Relaxed structures: Pm-3m BaZrO3(110) on Fm-3m HfO2(110)

2 cells of BaZrO3(110) on 3 of HfO2(110), with [1-10] along [1-1-2]; the film is strained by +4.0% and +4.0% in the plane and −2.4% along its normal. The learned potential PET-MAD placed the film on the substrate, for up to three pairs of terminations. DFT then relaxed up to 6 Å on each side of the interface, with the rest of the substrate held and the rest of the film rigid, and the same atoms of each slab alone.

The interface (14 Ba, 33 Hf, 108 O and 14 Zr atoms), relaxed in r2SCAN+rVV10:
169
Lattice="3.5624 5.0379 0 -7.1247 5.0379 0 0 0 53.76" pbc="T T F"
O -5.343 3.824 7.385
O -1.781 3.824 7.385
O 1.782 3.824 7.385
O -5.343 6.25 7.388
O -1.781 6.25 7.388
O 1.782 6.25 7.388
Hf -3.561 5.034 7.643
Hf 0.001 5.034 7.643
Hf -3.561 10.072 7.643
Hf -1.779 2.517 9.04
Hf -5.342 7.554 9.04
Hf -1.779 7.554 9.04
O 0.001 1.262 9.213
O -3.56 3.763 9.212
O 0.002 3.763 9.212
O -3.561 6.3 9.213
O 0.001 6.3 9.213
O -3.56 8.801 9.212
O -1.78 1.262 10.993
O -5.343 3.783 10.992
O -1.781 3.783 10.992
O 1.782 3.783 10.992
O -5.343 6.3 10.993
O -1.78 6.3 10.993
Hf -0.001 0 11.064
Hf -3.563 5.038 11.064
Hf -0.001 5.038 11.064
O 0 1.26 12.778
Hf -1.781 2.519 12.778
Hf 1.781 2.519 12.778
O -3.562 3.778 12.778
O 0 3.779 12.778
O -3.562 6.297 12.778
O 0 6.297 12.778
Hf -1.781 7.557 12.778
O -3.562 8.816 12.778
Hf 0 0 14.559
O -1.781 1.259 14.559
O -5.344 3.778 14.559
O -1.781 3.778 14.559
O 1.781 3.779 14.559
Hf -3.562 5.038 14.559
Hf 0 5.038 14.559
O -5.343 6.297 14.559
O -1.781 6.297 14.559
O 0 1.26 16.34
Hf -1.781 2.519 16.34
Hf 1.781 2.519 16.34
O -3.562 3.778 16.34
O 0 3.779 16.34
O -3.562 6.297 16.34
O 0 6.297 16.34
Hf -1.781 7.557 16.34
O -3.562 8.816 16.34
Hf 0 0 18.122
O -1.781 1.259 18.122
O -5.344 3.778 18.122
O -1.781 3.778 18.122
O 1.781 3.779 18.122
Hf -3.562 5.038 18.122
Hf 0 5.038 18.122
O -5.343 6.297 18.122
O -1.781 6.297 18.122
O 0 1.26 19.903
Hf -1.781 2.519 19.903
Hf 1.781 2.519 19.903
O -3.562 3.778 19.903
O 0 3.779 19.903
O -3.562 6.297 19.903
O 0 6.297 19.903
Hf -1.781 7.557 19.903
O -3.562 8.816 19.903
O 1.739 4.055 21.416
O -1.829 6.427 21.591
Hf 3.459 5.018 21.653
Hf -3.539 5.089 21.684
Hf 0.014 5.087 21.707
O -1.856 1.433 21.829
O -5.358 3.941 21.76
O -1.713 3.923 21.761
O -5.159 6.518 21.779
O -3.807 8.677 23.339
O 0.148 1.134 23.445
Hf -1.848 7.551 23.371
Hf -1.524 2.637 23.535
O -3.501 3.451 23.494
O 0.337 3.626 23.531
O -3.389 6.053 23.635
O -0.576 5.963 23.68
Hf -5.2 7.244 23.78
O 1.729 6.178 24.883
O -2.052 8.559 25.102
Hf -3.576 9.985 25.111
O -1.599 3.829 25.271
Hf -3.651 4.524 25.303
Hf 0.203 4.914 25.257
O -5.267 5.967 25.37
O 1.869 3.675 25.743
O -2.686 5.844 26.561
O -3.926 3.254 26.894
O -0.251 0.58 26.995
O 0.212 5.26 27.347
Zr -1.665 6.968 27.844
Ba -1.569 2.961 27.884
Zr 2.104 4.325 28.002
Ba -5.012 5.693 28.106
O -3.327 8.11 28.229
O 1.002 2.928 29.221
O -2.349 5.518 29.384
O 2.568 5.544 29.545
O -0.595 7.923 29.525
Zr -3.289 4.271 30.818
O -5.159 5.539 30.829
Zr 0.192 1.798 30.875
O -1.512 3.083 30.929
Ba 0.138 5.588 30.881
Ba -3.243 8.086 30.931
O -0.662 0.524 32.306
O -4.225 3.043 32.306
O 1.119 3.043 32.306
O -2.444 5.562 32.306
Ba -1.553 3.043 33.753
Zr 2.009 4.303 33.753
Ba -5.115 5.562 33.753
O 0.228 5.562 33.753
Zr -1.553 6.822 33.753
O -3.334 8.081 33.753
O -0.662 0.524 35.2
O -4.225 3.043 35.2
O 1.119 3.043 35.2
O -2.444 5.562 35.2
Zr 0.228 1.784 36.648
O -1.553 3.043 36.648
Zr -3.334 4.303 36.648
O -5.115 5.562 36.648
Ba 0.228 5.562 36.648
Ba -3.334 8.081 36.648
O -0.662 0.524 38.095
O -4.225 3.043 38.095
O 1.119 3.043 38.095
O -2.444 5.562 38.095
Ba -1.553 3.043 39.542
Zr 2.009 4.303 39.542
Ba -5.115 5.562 39.542
O 0.228 5.562 39.542
Zr -1.553 6.822 39.542
O -3.334 8.081 39.542
O -0.662 0.524 40.989
O -4.225 3.043 40.989
O 1.119 3.043 40.989
O -2.444 5.562 40.989
Ba 0.247 5.588 42.394
Ba -3.315 8.107 42.394
Zr 0.246 1.811 42.458
O -1.565 3.029 42.451
Zr -3.316 4.33 42.458
O -5.127 5.548 42.451
O 2.761 5.363 43.637
O -0.802 7.882 43.637
O 0.949 2.809 44.117
O -2.613 5.328 44.117
Zr 2.13 4.465 45.256
O 0.162 5.476 45.264
Zr -1.432 6.984 45.256
O -3.4 7.995 45.264
Ba -1.58 3.006 45.401
Ba -5.142 5.525 45.401
O -0.542 0.7 46.365
O -4.104 3.219 46.365

The strained slab of Pm-3m BaZrO3(110) alone (14 Ba, 42 O and 14 Zr atoms), relaxed in r2SCAN+rVV10:
70
Lattice="3.5624 5.0379 0 -7.1247 5.0379 0 0 0 33.6" pbc="T T F"
O -0.55 0.684 7.085
O -4.114 3.205 7.084
Ba -1.586 2.999 8.047
Ba -5.145 5.524 8.047
Zr 2.123 4.463 8.205
O 0.171 5.486 8.209
Zr -1.44 6.983 8.204
O -3.397 7.997 8.207
O 0.944 2.802 9.325
O -2.615 5.32 9.326
O 2.765 5.368 9.812
O -0.801 7.89 9.812
Zr 0.247 1.816 10.995
O -1.563 3.029 10.999
Zr -3.315 4.335 10.995
O -5.124 5.551 10.999
Ba 0.255 5.603 11.058
Ba -3.307 8.121 11.059
O -0.661 0.527 12.457
O -4.224 3.046 12.457
O 1.12 3.046 12.457
O -2.442 5.565 12.457
Ba -1.552 3.046 13.905
Zr 2.011 4.306 13.905
Ba -5.114 5.565 13.905
O 0.229 5.565 13.905
Zr -1.552 6.825 13.905
O -3.333 8.084 13.905
O -0.661 0.527 15.352
O -4.224 3.046 15.352
O 1.12 3.046 15.352
O -2.442 5.565 15.352
Zr 0.229 1.787 16.799
O -1.552 3.046 16.799
Zr -3.333 4.306 16.799
O -5.114 5.565 16.799
Ba 0.229 5.565 16.799
Ba -3.333 8.084 16.799
O -0.661 0.527 18.246
O -4.224 3.046 18.246
O 1.12 3.046 18.246
O -2.442 5.565 18.246
Ba -1.552 3.046 19.694
Zr 2.011 4.306 19.694
Ba -5.114 5.565 19.694
O 0.229 5.565 19.694
Zr -1.552 6.825 19.694
O -3.333 8.084 19.694
O -0.661 0.527 21.141
O -4.224 3.046 21.141
O 1.12 3.046 21.141
O -2.442 5.565 21.141
Ba 0.248 5.591 22.546
Ba -3.314 8.11 22.546
Zr 0.248 1.814 22.61
O -1.563 3.032 22.602
Zr -3.315 4.333 22.61
O -5.126 5.551 22.602
O 2.762 5.366 23.789
O -0.8 7.885 23.789
O 0.951 2.812 24.269
O -2.612 5.331 24.269
Zr 2.131 4.468 25.407
O 0.164 5.479 25.415
Zr -1.431 6.987 25.407
O -3.399 7.998 25.415
Ba -1.579 3.009 25.553
Ba -5.141 5.528 25.553
O -0.54 0.704 26.517
O -4.103 3.222 26.517
